Relaxed structures from a DFT study of the etch step *AlF + *NH + HF(g) + H2O(g) → *AlF-F + *NH-H + H2O(g) (HF splitting its H-F bond over AlF and NH, with H2O as the proton's relay) on AlN(10-10), with one F on each top Al and one H on each top N

They can include metastable forms, forms that only their symmetry keeps from distorting, and reference structures, such as a clean host or a free molecule. Many lattices were held, and may come from another functional. Learned potentials proposed many of the starting structures, and made any amorphous part.

A slab (48 Al, 13 F, 13 H and 48 N atoms), relaxed in r2SCAN+rVV10 with the first 60 atoms held:
122
Lattice="10.556 0 0 -4.6852 8.7729 0 0 0 27.5" pbc="T T F"
F 1.662 0.183 6
F 4.399 1.645 6
F 7.137 3.107 6
F -0.681 4.57 6
F 2.057 6.031 6
F 4.794 7.494 6
H 8.136 1.237 6.637
H 0.318 2.699 6.636
H 3.056 4.161 6.636
H 5.794 5.623 6.637
H -2.025 7.085 6.637
H 0.713 8.548 6.637
Al 1.38 0.71 7.552
N 8.307 0.917 7.597
Al 4.118 2.172 7.552
N 0.489 2.379 7.597
Al 6.856 3.635 7.552
N 3.227 3.841 7.597
Al -0.963 5.097 7.552
N 5.964 5.304 7.597
Al 1.775 6.559 7.552
N -1.854 6.766 7.597
Al 4.513 8.021 7.552
N 0.884 8.228 7.597
Al 6.636 0.751 8.45
N 3.015 0.944 8.467
Al -1.182 2.213 8.45
N 5.753 2.406 8.467
Al 1.556 3.675 8.45
N -2.065 3.868 8.467
Al 4.294 5.137 8.45
N 0.672 5.33 8.467
Al -3.524 6.599 8.45
N 3.41 6.792 8.467
Al -0.787 8.061 8.45
N -4.408 8.254 8.467
N 6.924 0.213 10.236
N -0.894 1.675 10.236
N 1.843 3.137 10.236
N 4.581 4.599 10.236
N -3.237 6.062 10.236
N -0.499 7.524 10.236
Al 0 0 10.25
Al 2.738 1.462 10.25
Al 5.476 2.924 10.25
Al -2.342 4.386 10.25
Al 0.395 5.848 10.25
Al 3.133 7.311 10.25
Al 5.278 0.001 11.14
Al 8.015 1.463 11.14
Al 0.197 2.925 11.14
Al 2.935 4.387 11.14
Al 5.673 5.849 11.14
Al -2.145 7.311 11.14
N 1.646 0.213 11.15
N 4.383 1.675 11.15
N 7.121 3.137 11.151
N -0.697 4.6 11.15
N 2.041 6.062 11.15
N 4.779 7.524 11.15
Al 1.371 0.726 12.944
N 8.285 0.935 12.921
Al 4.112 2.181 12.944
N 0.475 2.402 12.922
Al 6.829 3.665 12.933
N 3.231 3.861 12.915
Al -0.981 5.128 12.929
N 5.959 5.349 12.943
Al 1.768 6.599 12.923
N -1.872 6.797 12.94
Al 4.505 8.039 12.94
N 0.851 8.258 12.941
Al 6.639 0.731 13.834
Al 9.365 2.201 13.796
N 5.753 2.409 13.846
Al 1.579 3.665 13.782
N 8.475 3.876 13.816
Al 4.309 5.119 13.828
N 0.688 5.329 13.783
N 3.408 6.794 13.839
N 3.012 0.932 13.868
Al -3.495 6.591 13.88
Al -0.788 8.017 13.885
N -4.406 8.258 13.857
Al 10.492 0.04 15.614
N 6.902 0.215 15.613
Al 2.726 1.544 15.618
N 9.621 1.697 15.569
Al 5.462 2.934 15.638
N 1.858 3.191 15.559
Al 8.179 4.377 15.6
N 4.596 4.596 15.603
Al 0.47 5.846 15.554
Al 3.118 7.344 15.623
N -3.208 6.081 15.682
N -0.485 7.444 15.663
N -0.659 4.59 16.341
Al 0.2 2.942 16.402
Al 8.01 1.443 16.523
N 4.388 1.63 16.485
N 7.127 3.111 16.493
Al 2.968 4.374 16.521
Al 5.678 5.837 16.541
N 2.087 6.028 16.473
N 4.787 7.506 16.465
N 1.439 0.563 16.602
Al 0.575 8.722 16.569
Al -1.839 6.749 16.866
H -2.696 8.714 17.221
H 1.078 1.161 17.37
H 4.2 1.951 17.444
H -0.793 4.705 17.358
H 1.887 6.376 17.42
H 4.612 7.818 17.43
H 6.986 3.458 17.452
F 0.365 2.616 18.037
F 3.19 3.75 18.047
F -1.637 8.021 18.005
F 8.382 0.913 18.054
F 5.751 5.322 18.115
F -2.079 5.614 18.119
F 1.076 8.196 18.071

A slab (48 Al, 13 F, 13 H and 48 N atoms), relaxed in r2SCAN+rVV10 with the first 60 atoms held:
122
Lattice="10.556 0 0 -4.6852 8.7729 0 0 0 27.5" pbc="T T F"
F 1.662 0.183 6
F 4.399 1.645 6
F 7.137 3.107 6
F -0.681 4.57 6
F 2.057 6.031 6
F 4.794 7.494 6
H 8.136 1.237 6.637
H 0.318 2.699 6.636
H 3.056 4.161 6.636
H 5.794 5.623 6.637
H -2.025 7.085 6.637
H 0.713 8.548 6.637
Al 1.38 0.71 7.552
N 8.307 0.917 7.597
Al 4.118 2.172 7.552
N 0.489 2.379 7.597
Al 6.856 3.635 7.552
N 3.227 3.841 7.597
Al -0.963 5.097 7.552
N 5.964 5.304 7.597
Al 1.775 6.559 7.552
N -1.854 6.766 7.597
Al 4.513 8.021 7.552
N 0.884 8.228 7.597
Al 6.636 0.751 8.45
N 3.015 0.944 8.467
Al -1.182 2.213 8.45
N 5.753 2.406 8.467
Al 1.556 3.675 8.45
N -2.065 3.868 8.467
Al 4.294 5.137 8.45
N 0.672 5.33 8.467
Al -3.524 6.599 8.45
N 3.41 6.792 8.467
Al -0.787 8.061 8.45
N -4.408 8.254 8.467
N 6.924 0.213 10.236
N -0.894 1.675 10.236
N 1.843 3.137 10.236
N 4.581 4.599 10.236
N -3.237 6.062 10.236
N -0.499 7.524 10.236
Al 0 0 10.25
Al 2.738 1.462 10.25
Al 5.476 2.924 10.25
Al -2.342 4.386 10.25
Al 0.395 5.848 10.25
Al 3.133 7.311 10.25
Al 5.278 0.001 11.14
Al 8.015 1.463 11.14
Al 0.197 2.925 11.14
Al 2.935 4.387 11.14
Al 5.673 5.849 11.14
Al -2.145 7.311 11.14
N 1.646 0.213 11.15
N 4.383 1.675 11.15
N 7.121 3.137 11.151
N -0.697 4.6 11.15
N 2.041 6.062 11.15
N 4.779 7.524 11.15
Al 1.367 0.732 12.932
N 8.285 0.953 12.932
Al 4.118 2.202 12.929
N 0.471 2.406 12.93
Al 6.848 3.66 12.941
N 3.21 3.871 12.928
Al -0.974 5.122 12.942
N 5.954 5.332 12.927
Al 1.764 6.58 12.945
N -1.864 6.79 12.921
Al 4.484 8.047 12.93
N 0.873 8.25 12.925
N 3.028 0.928 13.814
Al 9.377 2.203 13.831
N 5.758 2.412 13.83
Al 1.563 3.654 13.824
Al 4.306 5.128 13.829
Al -3.503 6.58 13.829
Al -0.763 8.024 13.83
N 6.145 8.244 13.813
Al 6.635 0.725 13.855
N -2.063 3.888 13.874
N 0.666 5.322 13.861
N 3.405 6.802 13.851
N 6.888 0.224 15.633
Al 2.864 1.481 15.568
N 9.653 1.614 15.583
Al 5.506 2.964 15.611
N 1.89 3.098 15.582
Al -2.385 4.475 15.645
N 4.591 4.599 15.595
Al 0.386 5.898 15.633
N -3.245 6.153 15.627
Al 3.071 7.342 15.648
N -0.512 7.524 15.603
Al 5.784 8.679 15.573
N 1.522 0.41 16.497
Al 8.01 1.44 16.524
N 4.462 1.7 16.473
Al 0.549 2.247 16.504
N 7.166 3.137 16.478
Al 2.962 4.35 16.514
Al 5.685 5.82 16.548
N 2.052 5.989 16.465
N 4.752 7.463 16.509
N -0.809 4.824 16.669
Al -2.089 7.439 16.693
Al 0.508 8.726 16.733
H -0.412 4.088 17.262
H 4.203 2.051 17.404
H 6.969 3.441 17.44
H -1.216 5.405 17.428
H 1.905 6.335 17.423
H 1.548 0.462 17.526
H 4.579 7.821 17.456
F -1.039 8.472 17.82
F 1.42 8.149 18.038
F 8.468 1.001 18.066
F 0.349 2.695 18.086
F 3.157 3.747 18.055
F 5.782 5.159 18.073
F -2.445 6.528 18.084

A slab (48 Al, 13 F, 13 H and 48 N atoms), relaxed in r2SCAN+rVV10 with the first 60 atoms held:
122
Lattice="10.556 0 0 -4.6852 8.7729 0 0 0 27.5" pbc="T T F"
F 1.662 0.183 6
F 4.399 1.645 6
F 7.137 3.107 6
F -0.681 4.57 6
F 2.057 6.031 6
F 4.794 7.494 6
H 8.136 1.237 6.637
H 0.318 2.699 6.636
H 3.056 4.161 6.636
H 5.794 5.623 6.637
H -2.025 7.085 6.637
H 0.713 8.548 6.637
Al 1.38 0.71 7.552
N 8.307 0.917 7.597
Al 4.118 2.172 7.552
N 0.489 2.379 7.597
Al 6.856 3.635 7.552
N 3.227 3.841 7.597
Al -0.963 5.097 7.552
N 5.964 5.304 7.597
Al 1.775 6.559 7.552
N -1.854 6.766 7.597
Al 4.513 8.021 7.552
N 0.884 8.228 7.597
Al 6.636 0.751 8.45
N 3.015 0.944 8.467
Al -1.182 2.213 8.45
N 5.753 2.406 8.467
Al 1.556 3.675 8.45
N -2.065 3.868 8.467
Al 4.294 5.137 8.45
N 0.672 5.33 8.467
Al -3.524 6.599 8.45
N 3.41 6.792 8.467
Al -0.787 8.061 8.45
N -4.408 8.254 8.467
N 6.924 0.213 10.236
N -0.894 1.675 10.236
N 1.843 3.137 10.236
N 4.581 4.599 10.236
N -3.237 6.062 10.236
N -0.499 7.524 10.236
Al 0 0 10.25
Al 2.738 1.462 10.25
Al 5.476 2.924 10.25
Al -2.342 4.386 10.25
Al 0.395 5.848 10.25
Al 3.133 7.311 10.25
Al 5.278 0.001 11.14
Al 8.015 1.463 11.14
Al 0.197 2.925 11.14
Al 2.935 4.387 11.14
Al 5.673 5.849 11.14
Al -2.145 7.311 11.14
N 1.646 0.213 11.15
N 4.383 1.675 11.15
N 7.121 3.137 11.151
N -0.697 4.6 11.15
N 2.041 6.062 11.15
N 4.779 7.524 11.15
Al 1.373 0.726 12.944
N 8.288 0.926 12.915
Al 4.108 2.189 12.94
N 0.479 2.404 12.922
Al 6.827 3.663 12.923
N 3.224 3.87 12.921
Al -0.977 5.13 12.929
N 5.958 5.347 12.942
Al 1.765 6.598 12.933
N -1.87 6.798 12.94
Al 4.51 8.031 12.943
N 0.85 8.258 12.943
Al 6.644 0.729 13.828
Al 9.37 2.189 13.782
N 5.753 2.409 13.839
Al 1.572 3.675 13.797
N 8.483 3.855 13.784
Al 4.31 5.124 13.833
N 0.675 5.347 13.816
N 3.409 6.794 13.846
N 3.011 0.943 13.857
Al -3.486 6.575 13.886
Al -0.795 8.032 13.88
N -4.397 8.25 13.867
Al 10.496 0.056 15.618
N 6.92 0.199 15.603
Al 2.742 1.536 15.614
N 9.611 1.693 15.559
Al 5.456 2.956 15.623
N 1.85 3.181 15.569
Al 8.176 4.325 15.555
N 4.593 4.619 15.613
Al 0.424 5.871 15.6
Al 3.134 7.327 15.638
N -3.177 6.007 15.665
N -0.529 7.51 15.682
N -0.709 4.562 16.341
Al 0.184 2.931 16.402
Al 8.009 1.429 16.52
N 4.395 1.657 16.465
N 7.124 3.081 16.471
Al 2.956 4.38 16.523
N 2.062 6.041 16.492
N 4.815 7.496 16.486
Al 0.602 8.762 16.541
N 1.472 0.577 16.601
Al 5.726 5.835 16.57
Al -1.845 6.748 16.868
H -3.007 8.546 17.221
H 1.177 1.21 17.371
H 4.233 1.977 17.429
H 6.947 3.441 17.418
H -0.729 4.738 17.357
H 4.652 7.832 17.445
H 1.852 6.352 17.451
F 8.401 0.902 18.048
F 0.368 2.614 18.036
F -3.011 7.287 18.01
F 3.195 3.778 18.055
F 5.894 5.126 18.071
F -0.765 6.311 18.116
F 0.993 8.416 18.115
